Relaxed point defects in Ba5Sc6O14 (Cmc21)

Each is one defect in a periodic cell, named by the atoms that it adds and removes. Nearby atoms may have rearranged, and its site needn't be the most stable one. Unless it was free, the lattice is the bulk crystal's, which may come from another functional.

Cd in place of one Sc atom (Ba20CdO56Sc23, atomic moments summing to 0.9 μB), loosely relaxed in r2SCAN:
100
Lattice="0 -12.1874 0 12.9332 0 0 6.4666 -6.0937 11.6644" pbc="T T T"
Ba 6.464 -5.856 0.014
Ba 11.111 -8.131 0.547
Ba 4.658 -2.117 0.529
Ba 8.287 -2.11 0.523
Ba 1.834 -8.102 0.571
O 6.465 -12.16 1.143
O 12.936 -5.966 1.102
O 12.939 -9.83 1.382
O 6.473 -3.726 1.518
O 2.822 -12.508 1.878
O 10.133 -12.512 1.861
O 9.32 -9.466 1.946
O 3.643 -6.412 1.86
O 9.309 -6.419 1.857
O 2.837 -3.385 1.939
O 10.1 -3.39 1.94
O 3.622 -9.462 1.953
O 6.473 -7.78 1.99
O 12.934 -1.706 1.981
Sc 4.658 -7.922 2.728
Sc 8.29 -7.925 2.724
Sc 1.819 -1.843 2.73
Sc 11.118 -1.849 2.731
Sc 6.477 -12.026 3.101
Sc 3.139 -10.99 3.129
Sc 9.817 -10.994 3.114
Sc 12.935 -5.871 3.06
Sc 3.359 -4.896 3.109
Sc 9.582 -4.905 3.11
Sc 6.473 -3.631 3.448
Cd 12.976 -9.947 3.498
O 12.951 -7.774 3.573
O 6.474 -13.879 3.807
O 4.831 -11.411 4.062
O 8.13 -11.415 4.058
O 11.271 -5.333 4.066
O 14.601 -5.325 4.059
O 4.818 -4.292 4.344
O 8.126 -4.298 4.345
O 11.134 -10.421 4.486
O 14.784 -10.418 4.531
O 10.929 -13.993 4.67
O 14.933 -13.993 4.671
O 4.465 -7.84 4.667
O 8.487 -7.847 4.664
Ba 10.972 -7.7 5.472
Ba 14.919 -7.682 5.479
Ba 4.449 -13.707 5.565
Ba 8.485 -13.705 5.574
Ba 12.934 -12.423 5.867
Ba 6.471 -6.3 5.853
Ba 4.636 -10.081 6.338
Ba 8.287 -10.077 6.336
Ba 11.104 -4.019 6.367
Ba 14.746 -4.009 6.357
O 6.468 -12.234 6.991
O 12.931 -6.166 6.983
O 6.465 -8.456 7.31
O 12.924 -14.56 7.359
O 10.071 -11.851 7.702
O 15.797 -11.848 7.709
O 10.121 -8.787 7.738
O 15.744 -8.784 7.749
O 9.3 -5.73 7.737
O 16.558 -5.741 7.706
O 9.289 -14.891 7.786
O 16.566 -14.891 7.771
O 12.934 -10.553 7.859
O 6.464 -4.424 7.873
Sc 11.108 -10.346 8.545
Sc 8.274 -16.423 8.595
Sc 17.574 -16.43 8.576
Sc 14.758 -10.345 8.551
Sc 9.816 -13.373 8.939
Sc 16.047 -13.378 8.935
Sc 6.468 -12.36 8.943
Sc 9.591 -7.289 8.915
Sc 16.271 -7.278 8.916
Sc 12.928 -6.278 8.941
Sc 6.461 -8.555 9.23
Sc 12.928 -14.654 9.285
O 12.925 -16.6 9.637
O 6.46 -10.489 9.613
O 17.731 -12.961 9.909
O 8.137 -12.95 9.916
O 11.259 -6.869 9.91
O 14.6 -6.865 9.907
O 8.104 -7.869 10.139
O 17.754 -7.864 10.144
O 11.273 -13.978 10.181
O 14.589 -13.984 10.176
O 17.396 -16.491 10.527
O 10.919 -10.393 10.492
O 14.944 -10.392 10.498
O 8.43 -16.47 10.56
Ba 10.91 -16.763 11.416
Ba 14.941 -16.765 11.413
Ba 8.472 -10.61 11.374
Ba 17.388 -10.633 11.38
Ba 19.357 -18.153 11.646

Cd in place of one Sc atom (Ba20CdO56Sc23, charge +2, atomic moments summing to 0.8 μB), loosely relaxed in r2SCAN:
100
Lattice="0 -12.1874 0 12.9332 0 0 6.4666 -6.0937 11.6644" pbc="T T T"
Ba 12.931 -12.001 0.082
Ba 6.113 -6.003 0.07
Ba 4.729 -2.109 0.507
Ba 11.239 -8.276 0.625
Ba 1.84 -8.197 0.575
Ba 8.344 -1.785 0.74
O 6.519 -12.038 1.176
O 12.888 -5.947 1.158
O 6.656 -3.743 1.357
O 13.026 -9.9 1.62
O 3.802 -6.428 1.834
O 9.361 -6.412 1.798
O 2.858 -12.508 1.878
O 6.498 -7.928 1.923
O 2.948 -3.371 1.931
O 10.104 -3.375 1.926
O 10.239 -12.513 1.95
O 3.613 -9.498 2.026
O 9.373 -9.478 1.964
O 13.004 -1.804 2.029
Sc 4.712 -7.989 2.748
Sc 8.326 -7.918 2.675
Sc 1.9 -1.856 2.746
Sc 11.187 -1.9 2.767
Sc 6.484 -11.941 3.13
Sc 12.95 -5.846 3.118
Sc 3.445 -4.898 3.071
Sc 9.6 -4.91 3.083
Sc 3.101 -11.025 3.18
Sc 9.889 -10.976 3.151
Sc 6.569 -3.623 3.31
Sc 13.004 -9.696 3.534
O 6.561 -13.861 3.657
O 12.989 -7.727 3.766
O 14.654 -5.231 4.016
O 4.807 -11.426 4.118
O 8.177 -11.394 4.078
O 11.282 -5.281 4.075
O 4.927 -4.26 4.245
O 8.151 -4.286 4.309
O 11.323 -10.345 4.416
O 14.639 -10.345 4.492
O 8.499 -7.809 4.614
O 10.94 -14.007 4.706
O 15.01 -13.886 4.7
O 4.563 -7.802 4.679
Ba 4.582 -13.811 5.525
Ba 10.935 -7.6 5.537
Ba 15.046 -7.439 5.482
Ba 8.488 -13.688 5.564
Ba 12.86 -12.494 5.8
Ba 6.567 -6.232 5.856
Ba 8.265 -10.027 6.335
Ba 4.687 -9.949 6.312
Ba 11.062 -4.031 6.401
Ba 14.689 -3.93 6.372
O 6.351 -12.237 7.009
O 12.913 -6.193 7.016
O 12.874 -14.553 7.345
O 6.49 -8.401 7.365
O 9.858 -11.854 7.721
O 15.824 -8.605 7.669
O 9.198 -5.778 7.713
O 16.473 -5.649 7.731
O 9.238 -14.906 7.782
O 16.494 -14.823 7.786
O 10.155 -8.81 7.759
O 6.408 -4.306 7.818
O 15.949 -11.727 7.863
Cd 14.194 -9.677 8.137
O 12.785 -11.062 8.154
Sc 8.216 -16.433 8.593
Sc 17.538 -16.368 8.577
Sc 10.951 -10.441 8.611
Sc 9.524 -7.314 8.923
Sc 9.686 -13.398 8.962
Sc 6.403 -12.373 8.971
Sc 16.247 -7.169 8.976
Sc 12.871 -6.258 8.973
Sc 16.011 -13.485 9.125
O 15.651 -11.308 9.134
Sc 12.82 -14.639 9.267
Sc 6.386 -8.55 9.286
O 12.851 -16.576 9.637
O 6.338 -10.504 9.655
O 14.503 -6.995 9.934
O 11.192 -6.855 9.909
O 17.716 -13.066 9.995
O 8.039 -12.965 9.966
O 11.167 -13.983 10.19
O 14.482 -14.047 10.239
O 8.068 -7.934 10.164
O 17.665 -7.871 10.198
O 8.402 -16.466 10.538
O 17.311 -16.475 10.516
O 10.785 -10.415 10.543
Ba 10.845 -16.788 11.444
Ba 14.847 -16.603 11.418
Ba 8.366 -10.583 11.43
Ba 17.408 -10.757 11.489

N in place of one O atom (Ba20NO55Sc24, charge -1), loosely relaxed in r2SCAN:
100
Lattice="0 -12.1874 0 12.9332 0 0 6.4666 -6.0937 11.6644" pbc="T T T"
Ba 6.466 -5.878 0.022
Ba 4.655 -2.109 0.517
Ba 8.276 -2.111 0.515
Ba 1.755 -8.192 0.613
Ba 11.179 -8.191 0.619
O 12.93 -5.954 1.098
O 6.466 -12.157 1.161
O 12.935 -9.931 1.475
O 6.465 -3.73 1.519
O 2.856 -12.533 1.856
O 10.073 -12.535 1.854
O 3.633 -9.482 1.944
O 9.302 -9.482 1.95
O 3.637 -6.415 1.862
O 9.297 -6.415 1.866
O 2.85 -3.381 1.937
O 10.081 -3.381 1.934
O 6.468 -7.794 1.978
O 12.932 -1.697 1.997
Sc 4.65 -7.931 2.713
Sc 8.284 -7.931 2.718
Sc 1.823 -1.844 2.721
Sc 11.108 -1.845 2.719
Sc 6.467 -12.02 3.115
Sc 3.113 -11.007 3.105
Sc 9.823 -11.01 3.105
Sc 12.932 -5.91 3.097
Sc 3.358 -4.897 3.11
Sc 9.575 -4.894 3.112
Sc 12.934 -9.763 3.423
Sc 6.466 -3.624 3.449
N 12.928 -7.8 3.7
O 6.467 -13.873 3.829
O 4.805 -11.412 4.072
O 8.129 -11.412 4.073
O 11.246 -5.277 4.082
O 14.621 -5.282 4.082
O 4.82 -4.293 4.349
O 11.268 -10.467 4.352
O 14.608 -10.449 4.354
O 8.112 -4.293 4.351
O 10.917 -13.971 4.661
O 14.946 -13.969 4.663
O 4.488 -7.869 4.654
O 8.441 -7.874 4.66
Ba 10.947 -7.607 5.505
Ba 14.916 -7.617 5.502
Ba 4.44 -13.683 5.583
Ba 8.49 -13.68 5.587
Ba 12.931 -12.406 5.832
Ba 6.464 -6.301 5.853
Ba 4.642 -10.061 6.341
Ba 8.285 -10.062 6.343
Ba 11.115 -3.999 6.361
Ba 14.748 -3.998 6.366
O 6.464 -12.238 7.013
O 12.934 -6.105 7.008
O 12.929 -14.553 7.34
O 6.462 -8.45 7.34
O 10.056 -11.864 7.713
O 15.814 -11.862 7.712
O 9.303 -5.749 7.707
O 16.566 -5.748 7.704
O 9.297 -14.886 7.784
O 16.569 -14.886 7.782
O 10.119 -8.809 7.76
O 15.744 -8.808 7.76
O 6.466 -4.41 7.847
O 12.933 -10.57 7.858
Sc 8.286 -16.434 8.571
Sc 17.58 -16.433 8.57
Sc 11.107 -10.366 8.554
Sc 14.76 -10.368 8.553
Sc 9.595 -7.29 8.913
Sc 16.274 -7.289 8.91
Sc 9.806 -13.382 8.966
Sc 16.062 -13.382 8.964
Sc 6.468 -12.366 8.97
Sc 12.936 -6.256 8.953
Sc 12.936 -14.645 9.267
Sc 6.466 -8.555 9.267
O 6.47 -10.494 9.637
O 12.937 -16.584 9.657
O 8.127 -12.976 9.938
O 17.742 -12.977 9.937
O 11.266 -6.864 9.904
O 14.606 -6.862 9.904
O 8.13 -7.888 10.146
O 17.736 -7.891 10.146
O 11.292 -13.972 10.172
O 14.578 -13.969 10.172
O 8.483 -16.504 10.507
O 17.383 -16.505 10.507
O 10.938 -10.411 10.498
O 14.927 -10.413 10.498
Ba 10.904 -16.752 11.404
Ba 14.966 -16.751 11.41
Ba 8.479 -10.677 11.411
Ba 17.388 -10.672 11.405
Ba 6.465 -18.075 11.657

N in place of one O atom (Ba20NO55Sc24, charge +1), loosely relaxed in r2SCAN:
100
Lattice="0 -12.1874 0 12.9332 0 0 6.4666 -6.0937 11.6644" pbc="T T T"
Ba 6.501 -5.907 0.05
Ba 1.733 -8.205 0.54
Ba 11.027 -8.205 0.535
Ba 4.713 -2.141 0.506
Ba 8.297 -2.162 0.556
O 6.507 -12.186 1.153
O 12.923 -6.092 1.219
O 2.973 -12.457 1.51
O 12.79 -9.841 1.499
O 6.475 -3.773 1.567
O 10.09 -12.541 1.857
O 9.215 -9.502 1.933
O 9.23 -6.445 1.866
O 3.533 -6.337 1.942
O 12.942 -1.661 1.854
O 3.536 -9.434 1.981
O 10.143 -3.432 1.97
O 6.395 -7.754 2.06
O 2.811 -3.198 2.103
Sc 1.809 -1.534 2.491
Sc 11.144 -1.85 2.678
Sc 8.229 -7.954 2.752
Sc 4.563 -7.88 2.752
Sc 3.247 -11.118 2.983
Sc 6.56 -12.036 3.104
Sc 9.847 -10.987 3.074
Sc 9.591 -4.958 3.119
Sc 12.975 -6.034 3.172
Sc 3.307 -4.803 3.175
Sc 13.022 -9.906 3.406
Sc 6.46 -3.646 3.489
O 6.488 -13.887 3.839
O 13.182 -7.927 3.841
O 4.914 -11.384 4.034
O 8.216 -11.453 4.098
N 14.422 -11.266 4.122
O 11.261 -5.497 4.082
O 14.552 -5.199 4.157
O 15.009 -12.626 4.262
O 11.295 -10.352 4.315
O 8.142 -4.312 4.359
O 4.761 -4.209 4.407
O 10.98 -14.019 4.627
O 4.449 -7.858 4.704
O 8.496 -7.914 4.691
Ba 8.525 -13.747 5.545
Ba 10.994 -7.776 5.545
Ba 4.496 -13.605 5.592
Ba 15.008 -7.52 5.668
Ba 6.529 -6.329 5.875
Ba 12.614 -12.335 5.996
Ba 4.676 -10.057 6.348
Ba 8.291 -10.103 6.369
Ba 11.108 -4.082 6.353
Ba 14.701 -4.141 6.558
O 6.447 -12.276 6.993
O 12.946 -6.182 7.021
O 12.964 -14.585 7.308
O 6.48 -8.473 7.358
O 16.549 -14.875 7.721
O 10.224 -11.876 7.684
O 15.791 -11.848 7.705
O 16.507 -5.758 7.73
O 9.282 -5.742 7.708
O 9.335 -14.875 7.773
O 10.072 -8.809 7.792
O 15.811 -8.805 7.794
O 6.458 -4.426 7.85
O 12.925 -10.376 7.877
Sc 17.567 -16.419 8.535
Sc 8.283 -16.404 8.552
Sc 11.109 -10.311 8.619
Sc 14.77 -10.34 8.571
Sc 16.055 -13.375 8.934
Sc 9.543 -7.278 8.934
Sc 9.843 -13.369 8.958
Sc 6.481 -12.372 8.963
Sc 16.283 -7.293 8.981
Sc 12.913 -6.324 8.978
Sc 12.94 -14.672 9.251
Sc 6.464 -8.578 9.291
O 12.947 -16.622 9.595
O 6.482 -10.517 9.67
O 17.751 -12.994 9.907
O 8.166 -12.921 9.921
O 11.23 -6.88 9.91
O 14.58 -6.929 9.932
O 14.583 -13.986 10.148
O 11.308 -13.995 10.165
O 8.099 -7.882 10.176
O 17.752 -7.883 10.189
O 17.347 -16.486 10.467
O 8.438 -16.438 10.493
O 14.96 -10.432 10.511
O 10.899 -10.436 10.551
Ba 14.918 -16.804 11.398
Ba 10.875 -16.747 11.38
Ba 17.402 -10.696 11.418
Ba 8.465 -10.653 11.496
Ba 19.333 -18.001 11.567

N in place of one O atom (Ba20NO55Sc24, charge +3, atomic moments summing to 1.5 μB), loosely relaxed in r2SCAN:
100
Lattice="0 -12.1874 0 12.9332 0 0 6.4666 -6.0937 11.6644" pbc="T T T"
Ba 6.543 -5.909 0.054
Ba 1.784 -8.186 0.535
Ba 11.015 -8.211 0.51
Ba 8.392 -2.172 0.541
Ba 4.811 -2.14 0.491
O 6.571 -12.276 1.15
O 12.933 -6.088 1.22
O 6.55 -3.78 1.503
O 12.847 -9.814 1.554
O 4.029 -9.366 1.633
O 2.954 -12.147 1.736
O 10.145 -12.522 1.871
O 9.319 -6.454 1.873
O 9.151 -9.494 1.954
O 3.403 -6.36 2.039
O 10.272 -3.425 1.961
O 2.871 -3.101 2.042
O 13.022 -1.472 1.98
Sc 1.923 -1.43 2.457
O 6.412 -7.309 2.58
Sc 4.543 -7.829 2.74
Sc 11.197 -1.823 2.718
Sc 8.288 -7.891 2.847
Sc 3.596 -10.678 3.05
Sc 6.626 -12.188 3.099
Sc 9.833 -10.982 3.074
Sc 9.724 -4.958 3.106
Sc 3.29 -4.723 3.14
Sc 13.028 -6.016 3.17
Sc 13.009 -9.82 3.422
Sc 6.559 -3.803 3.421
O 6.597 -14.048 3.807
O 13.236 -7.925 3.88
O 4.959 -11.618 4.07
O 8.243 -11.529 4.115
O 11.34 -5.522 4.123
O 14.566 -5.091 4.163
N 14.582 -11.384 4.285
O 11.356 -10.384 4.295
O 3.702 -8.94 4.255
O 4.831 -4.341 4.341
O 8.259 -4.37 4.35
O 14.781 -12.61 4.479
O 10.983 -14.033 4.663
O 8.645 -7.95 4.758
Ba 8.547 -13.816 5.564
Ba 11.1 -7.825 5.63
Ba 4.757 -13.876 5.673
Ba 15.079 -7.418 5.706
Ba 6.902 -6.228 5.961
Ba 12.358 -12.337 6.175
Ba 8.223 -10.136 6.377
Ba 11.052 -4.118 6.387
Ba 4.632 -10.273 6.468
Ba 14.586 -4.112 6.607
O 6.471 -12.395 7.01
O 12.922 -6.224 7.017
O 6.376 -8.438 7.289
O 12.862 -14.548 7.365
O 16.43 -14.872 7.731
O 10.23 -11.828 7.734
O 15.629 -11.824 7.68
O 16.515 -5.762 7.681
O 9.054 -5.714 7.714
O 6.39 -4.09 7.695
O 9.374 -14.855 7.838
O 12.838 -10.189 7.823
O 9.928 -8.804 7.806
O 15.82 -8.8 7.775
Sc 17.515 -16.385 8.5
Sc 8.173 -16.287 8.561
Sc 14.685 -10.271 8.556
Sc 11.053 -10.222 8.67
Sc 15.959 -13.342 8.919
Sc 9.441 -7.26 8.924
Sc 9.861 -13.329 9.006
Sc 6.477 -12.441 8.976
Sc 16.302 -7.288 8.964
Sc 12.911 -6.389 8.969
Sc 6.412 -8.595 9.234
Sc 12.9 -14.698 9.306
O 12.926 -16.669 9.55
O 6.447 -10.543 9.57
O 11.189 -6.959 9.829
O 17.689 -13.001 9.859
O 14.59 -6.963 9.91
O 8.164 -12.927 9.963
O 11.292 -13.99 10.223
O 14.55 -14.005 10.184
O 8.025 -7.891 10.18
O 17.736 -7.916 10.195
O 17.326 -16.516 10.435
O 8.299 -16.415 10.491
O 14.925 -10.464 10.482
O 10.883 -10.431 10.599
Ba 10.776 -16.831 11.212
Ba 14.883 -16.825 11.398
Ba 17.384 -10.717 11.368
Ba 8.412 -10.603 11.458
Ba 19.257 -18.004 11.569

N in place of one O atom (Ba20NO55Sc24, atomic moments summing to 0.6 μB), loosely relaxed in r2SCAN:
100
Lattice="0 -12.1874 0 12.9332 0 0 6.4666 -6.0937 11.6644" pbc="T T T"
Ba 12.932 -11.976 0.018
Ba 6.456 -5.883 0.006
Ba 1.799 -8.213 0.52
Ba 11.121 -8.204 0.524
Ba 4.662 -2.127 0.51
Ba 8.282 -2.112 0.511
O 6.48 -12.162 1.143
O 12.926 -6.056 1.155
O 12.93 -9.833 1.526
O 6.47 -3.747 1.514
O 2.867 -12.55 1.818
O 10.092 -12.52 1.863
O 3.625 -9.49 1.944
O 9.293 -9.485 1.939
O 3.606 -6.425 1.851
O 9.32 -6.432 1.864
O 2.838 -3.391 1.941
O 10.101 -3.388 1.94
O 6.461 -7.761 2.003
O 12.937 -1.687 1.996
Sc 4.636 -7.923 2.712
Sc 8.283 -7.932 2.72
Sc 1.827 -1.836 2.712
Sc 11.116 -1.839 2.721
Sc 6.512 -12.038 3.098
Sc 3.182 -11.05 3.07
Sc 9.828 -10.996 3.102
Sc 12.932 -5.917 3.109
Sc 3.355 -4.905 3.104
Sc 9.584 -4.906 3.102
Sc 6.473 -3.645 3.442
Sc 12.912 -9.717 3.455
O 6.502 -13.892 3.811
O 12.939 -7.776 3.806
O 4.857 -11.432 4.045
O 8.158 -11.42 4.079
O 11.266 -5.32 4.074
O 14.59 -5.284 4.063
O 11.281 -10.392 4.347
O 4.809 -4.289 4.34
O 8.122 -4.321 4.338
N 14.706 -10.289 4.456
O 10.941 -13.966 4.667
O 14.945 -13.888 4.654
O 8.464 -7.879 4.664
O 4.459 -7.824 4.65
Ba 4.465 -13.697 5.565
Ba 8.505 -13.693 5.585
Ba 10.904 -7.611 5.567
Ba 14.956 -7.541 5.607
Ba 12.913 -12.428 5.88
Ba 6.454 -6.315 5.858
Ba 4.602 -10.07 6.316
Ba 8.241 -10.077 6.359
Ba 11.126 -3.992 6.365
Ba 14.753 -3.967 6.354
O 6.455 -12.241 6.985
O 12.93 -6.118 6.994
O 12.936 -14.549 7.346
O 6.427 -8.457 7.34
O 10.07 -11.87 7.688
O 15.771 -11.858 7.698
O 9.319 -5.771 7.69
O 16.549 -5.754 7.702
O 9.306 -14.903 7.778
O 16.573 -14.889 7.767
O 10.088 -8.809 7.764
O 15.751 -8.792 7.787
O 6.468 -4.416 7.839
O 12.919 -10.553 7.873
Sc 8.292 -16.455 8.552
Sc 17.579 -16.44 8.557
Sc 11.089 -10.364 8.556
Sc 14.75 -10.354 8.562
Sc 9.811 -13.384 8.941
Sc 16.048 -13.38 8.937
Sc 6.462 -12.361 8.94
Sc 9.579 -7.293 8.933
Sc 16.288 -7.283 8.943
Sc 12.932 -6.265 8.947
Sc 12.933 -14.651 9.277
Sc 6.454 -8.561 9.266
O 12.927 -16.592 9.643
O 6.471 -10.503 9.642
O 8.124 -12.975 9.905
O 17.732 -12.966 9.904
O 11.267 -6.88 9.899
O 14.6 -6.866 9.903
O 11.28 -13.98 10.168
O 14.589 -13.994 10.17
O 8.106 -7.878 10.155
O 17.743 -7.894 10.18
O 8.472 -16.507 10.497
O 17.4 -16.507 10.5
O 10.905 -10.421 10.498
O 14.933 -10.423 10.504
Ba 10.911 -16.783 11.39
Ba 14.958 -16.778 11.395
Ba 8.474 -10.69 11.412
Ba 17.376 -10.678 11.393

N in place of one O atom (Ba20NO55Sc24, charge +2, atomic moments summing to 0.7 μB), loosely relaxed in r2SCAN:
100
Lattice="0 -12.1874 0 12.9332 0 0 6.4666 -6.0937 11.6644" pbc="T T T"
Ba 6.525 -5.906 0.058
Ba 1.712 -8.214 0.526
Ba 11.009 -8.209 0.535
Ba 4.773 -2.123 0.521
Ba 8.368 -2.164 0.558
O 6.572 -12.258 1.148
O 12.917 -6.076 1.228
O 6.526 -3.776 1.536
O 12.789 -9.842 1.556
O 3.06 -12.239 1.688
O 3.789 -9.392 1.673
O 10.153 -12.524 1.863
O 9.147 -9.491 1.946
O 9.284 -6.445 1.875
O 3.391 -6.355 2.038
O 10.254 -3.424 1.958
O 13.034 -1.494 1.955
O 2.865 -3.106 2.107
O 6.377 -7.466 2.407
Sc 1.932 -1.397 2.52
Sc 4.49 -7.884 2.715
Sc 11.212 -1.826 2.7
Sc 8.255 -7.903 2.821
Sc 6.598 -12.147 3.103
Sc 9.829 -10.979 3.066
Sc 3.453 -10.752 3.114
Sc 9.701 -4.952 3.105
Sc 13.022 -6.025 3.18
Sc 3.289 -4.738 3.168
Sc 12.988 -9.856 3.447
Sc 6.539 -3.76 3.455
O 6.568 -14.007 3.828
O 13.213 -7.927 3.879
O 4.959 -11.572 4.084
O 8.232 -11.513 4.104
O 11.326 -5.509 4.112
N 14.478 -11.285 4.167
O 14.564 -5.124 4.187
O 11.279 -10.331 4.318
O 3.776 -8.901 4.31
O 14.839 -12.572 4.413
O 4.834 -4.353 4.372
O 8.242 -4.358 4.353
O 10.992 -14.027 4.645
O 8.587 -7.924 4.744
Ba 4.647 -13.783 5.605
Ba 8.545 -13.786 5.569
Ba 11.064 -7.793 5.601
Ba 15.048 -7.469 5.7
Ba 6.883 -6.218 5.982
Ba 12.52 -12.311 6.06
Ba 8.243 -10.126 6.36
Ba 11.078 -4.078 6.362
Ba 4.661 -10.244 6.458
Ba 14.615 -4.137 6.613
O 6.462 -12.391 7.006
O 12.909 -6.214 7.025
O 12.904 -14.548 7.348
O 6.411 -8.432 7.301
O 16.469 -14.874 7.722
O 10.241 -11.84 7.697
O 15.683 -11.825 7.714
O 16.539 -5.767 7.688
O 9.097 -5.732 7.698
O 6.429 -4.166 7.747
O 9.387 -14.859 7.832
O 12.875 -10.223 7.838
O 9.968 -8.806 7.796
O 15.83 -8.802 7.792
Sc 17.542 -16.389 8.506
Sc 8.222 -16.316 8.569
Sc 11.075 -10.252 8.643
Sc 14.712 -10.283 8.577
Sc 15.995 -13.36 8.926
Sc 9.47 -7.269 8.924
Sc 9.879 -13.322 8.989
Sc 6.487 -12.435 8.972
Sc 16.308 -7.287 8.971
Sc 12.909 -6.376 8.975
Sc 6.431 -8.595 9.242
Sc 12.918 -14.688 9.288
O 12.936 -16.657 9.555
O 6.456 -10.542 9.587
O 17.716 -13.013 9.879
O 8.18 -12.923 9.946
O 14.595 -6.952 9.913
O 11.198 -6.945 9.852
O 11.321 -13.963 10.207
O 14.572 -14.013 10.18
O 8.051 -7.904 10.172
O 17.748 -7.916 10.196
O 17.327 -16.51 10.438
O 8.343 -16.445 10.498
O 14.934 -10.447 10.508
O 10.873 -10.436 10.576
Ba 10.815 -16.832 11.29
Ba 14.886 -16.819 11.395
Ba 17.394 -10.716 11.38
Ba 8.423 -10.607 11.482
Ba 19.277 -18.011 11.58

Ca in place of one Sc atom (Ba20CaO56Sc23, charge -1), loosely relaxed in r2SCAN:
100
Lattice="0 -12.1874 0 12.9332 0 0 6.4666 -6.0937 11.6644" pbc="T T T"
Ba 0.076 -12.003 0.033
Ba 1.82 -8.233 0.54
Ba 11.163 -8.228 0.549
Ba 4.645 -2.135 0.519
Ba 8.264 -2.097 0.527
O 6.485 -12.166 1.147
O 12.921 -6.025 1.154
O 6.479 -3.761 1.512
O 2.808 -12.666 1.639
O 12.978 -9.878 1.576
O 3.685 -9.401 1.842
O 3.625 -6.404 1.825
O 10.099 -12.517 1.862
O 9.296 -9.48 1.932
O 9.377 -6.425 1.872
O 2.841 -3.447 1.934
O 10.073 -3.374 1.939
O 6.493 -7.703 1.991
O 12.92 -1.751 1.967
Sc 4.653 -7.919 2.683
Sc 8.302 -7.91 2.704
Sc 1.836 -1.865 2.653
Sc 11.112 -1.841 2.718
Sc 6.479 -12.035 3.124
Ca 2.984 -11.036 3.148
Sc 9.807 -10.997 3.103
Sc 12.915 -5.873 3.108
Sc 3.358 -4.933 3.112
Sc 9.578 -4.887 3.108
Sc 6.47 -3.655 3.439
Sc 12.851 -9.678 3.511
O 6.512 -13.91 3.808
O 12.825 -7.722 3.791
O 4.909 -11.454 4.143
O 8.15 -11.427 4.084
O 14.593 -5.321 4.072
O 11.267 -5.239 4.082
O 4.815 -4.308 4.348
O 8.111 -4.334 4.345
O 11.189 -10.357 4.389
O 14.971 -13.875 4.608
O 14.396 -10.209 4.584
O 4.425 -7.852 4.641
O 10.94 -13.956 4.664
O 8.447 -7.857 4.652
Ba 4.472 -13.694 5.545
Ba 8.498 -13.698 5.581
Ba 14.894 -7.641 5.559
Ba 10.862 -7.527 5.588
Ba 6.433 -6.318 5.84
Ba 12.962 -12.376 5.865
Ba 4.641 -10.076 6.326
Ba 8.267 -10.079 6.339
Ba 14.811 -3.986 6.342
Ba 11.146 -3.944 6.361
O 6.492 -12.249 7.014
O 12.939 -6.089 6.998
O 12.998 -14.562 7.345
O 6.449 -8.458 7.335
O 10.058 -11.856 7.677
O 15.795 -11.862 7.711
O 10.094 -8.808 7.75
O 9.348 -5.774 7.682
O 16.587 -5.746 7.709
O 9.321 -14.895 7.774
O 16.596 -14.891 7.777
O 15.755 -8.793 7.773
O 6.487 -4.416 7.826
O 12.931 -10.562 7.902
Sc 8.313 -16.457 8.536
Sc 11.092 -10.363 8.547
Sc 17.608 -16.433 8.572
Sc 14.767 -10.356 8.561
Sc 9.816 -13.367 8.934
Sc 16.057 -13.39 8.947
Sc 9.592 -7.3 8.928
Sc 16.29 -7.281 8.927
Sc 12.936 -6.259 8.949
Sc 6.468 -12.367 8.961
Sc 12.943 -14.653 9.276
Sc 6.46 -8.566 9.264
O 12.914 -16.593 9.664
O 6.458 -10.505 9.65
O 8.132 -12.976 9.914
O 17.735 -12.978 9.927
O 11.288 -6.928 9.884
O 14.611 -6.858 9.899
O 11.307 -13.916 10.136
O 8.115 -7.888 10.138
O 14.598 -14.003 10.178
O 17.745 -7.893 10.16
O 8.483 -16.511 10.476
O 17.421 -16.486 10.514
O 10.893 -10.425 10.484
O 14.945 -10.406 10.503
Ba 14.968 -16.77 11.398
Ba 8.472 -10.696 11.411
Ba 17.379 -10.678 11.415
Ba 10.905 -16.855 11.46
Ba 12.909 -11.967 11.642
